Relaxed structures: Si0.1875Ge0.8125/Si on Si0.875Ge0.125(001)

Each layer is strained to the substrate's lattice, and an alloy is one quasirandom cell.

Bulk Si0.1875Ge0.8125, strained in its (001) plane (26 Ge and 6 Si atoms), relaxed in r2SCAN+rVV10:
32
Lattice="7.7202 0 0 0 7.7202 0 0 0 11.4238" pbc="T T T"
Ge 0 3.86 0.723
Ge 3.86 3.86 0.725
Ge 3.891 7.719 0.745
Ge 7.69 7.719 0.742
Ge 1.925 0.026 2.171
Ge 1.925 3.833 2.17
Ge 5.795 3.886 2.17
Si 5.796 7.696 2.17
Si 1.919 1.934 3.589
Ge 5.799 1.905 3.56
Ge 1.921 5.786 3.589
Si 5.801 5.814 3.562
Ge 0.017 1.932 5.022
Ge 3.841 1.932 4.974
Ge 3.895 5.79 4.974
Ge 7.685 5.79 5.022
Ge 3.86 0.001 6.413
Si 7.718 0.001 6.412
Ge 3.891 3.86 6.429
Si 7.692 3.86 6.43
Ge 5.816 0.004 7.825
Ge 1.905 3.864 7.826
Si 5.816 3.856 7.827
Ge 1.902 7.716 7.824
Ge 5.797 1.956 9.247
Ge 5.797 5.764 9.247
Ge 1.924 1.925 9.276
Ge 1.924 5.795 9.276
Ge 3.873 1.928 10.705
Ge 7.708 1.928 10.715
Ge 3.865 5.791 10.705
Ge 7.716 5.791 10.714

A superlattice of the two layers (39 Ge and 57 Si atoms), relaxed in r2SCAN:
96
Lattice="7.7202 0 0 0 7.7202 0 0 0 33.3717" pbc="T T T"
Ge 0 3.86 0.692
Ge 3.86 3.859 0.706
Ge 3.885 7.719 0.735
Ge 7.695 7.719 0.721
Ge 1.923 0.026 2.166
Ge 1.922 3.833 2.155
Ge 5.797 3.887 2.152
Si 5.798 7.695 2.154
Ge 5.8 1.904 3.546
Si 5.802 5.815 3.547
Si 1.917 1.936 3.579
Ge 1.918 5.784 3.579
Ge 0.016 1.933 5.014
Ge 3.841 1.933 4.962
Ge 3.896 5.789 4.962
Ge 7.684 5.789 5.014
Ge 3.86 0.001 6.402
Si 7.718 0.001 6.404
Ge 3.893 3.86 6.422
Si 7.691 3.86 6.423
Ge 5.817 0.004 7.819
Ge 1.904 3.864 7.82
Si 5.817 3.856 7.821
Ge 1.901 7.716 7.817
Ge 5.799 1.957 9.243
Ge 5.799 5.764 9.243
Ge 1.922 1.925 9.273
Ge 1.922 5.794 9.272
Ge 3.874 1.928 10.701
Ge 7.707 1.928 10.716
Ge 3.866 5.791 10.7
Ge 7.715 5.791 10.716
Ge 3.86 3.86 12.147
Ge 0 3.86 12.155
Ge 3.893 7.719 12.164
Ge 7.688 7.719 12.171
Ge 1.931 0.027 13.591
Ge 1.931 3.833 13.601
Ge 5.789 3.888 13.6
Si 5.79 7.695 13.599
Si 1.931 1.927 15.014
Ge 5.789 1.904 14.992
Ge 1.931 5.793 15.013
Si 5.79 5.816 14.994
Ge 0.021 1.926 16.432
Ge 3.838 1.926 16.429
Ge 3.892 5.796 16.43
Ge 7.689 5.796 16.433
Si -0.001 0.001 17.836
Si 3.861 0.001 17.833
Si 3.866 3.861 17.823
Si 7.714 3.861 17.826
Si 5.788 0.006 19.179
Si 1.932 3.866 19.166
Si 5.788 3.855 19.177
Si 1.932 7.715 19.177
Si 1.93 1.932 20.52
Si 5.79 1.931 20.533
Si 1.93 5.788 20.529
Si 5.79 5.79 20.524
Si 0.002 1.931 21.878
Si 3.858 1.931 21.878
Si 3.861 5.79 21.878
Si 7.719 5.789 21.878
Si 0.001 0 23.229
Si 3.859 0 23.229
Si 0 3.86 23.23
Si 3.86 3.86 23.23
Si 1.93 0 24.582
Si 5.79 0 24.581
Si 1.93 3.86 24.582
Si 5.79 3.86 24.582
Si 1.93 1.93 25.933
Si 5.79 1.931 25.934
Si 1.93 5.79 25.934
Si 5.79 5.79 25.934
Si 0 1.931 27.287
Si 3.86 1.931 27.286
Si 0.001 5.789 27.287
Si 3.859 5.789 27.286
Si 0 0 28.638
Si 3.86 0 28.636
Si 0.002 3.86 28.642
Si 3.858 3.86 28.64
Si 1.931 0.001 29.988
Si 1.931 3.858 29.999
Si 5.789 3.861 29.99
Si 5.789 7.718 29.988
Si 5.788 1.928 31.336
Si 1.932 5.797 31.343
Si 5.788 5.791 31.345
Si 1.932 1.923 31.353
Si 3.869 1.923 32.694
Si 7.711 1.923 32.685
Si 0.002 5.796 32.684
Si 3.858 5.796 32.693
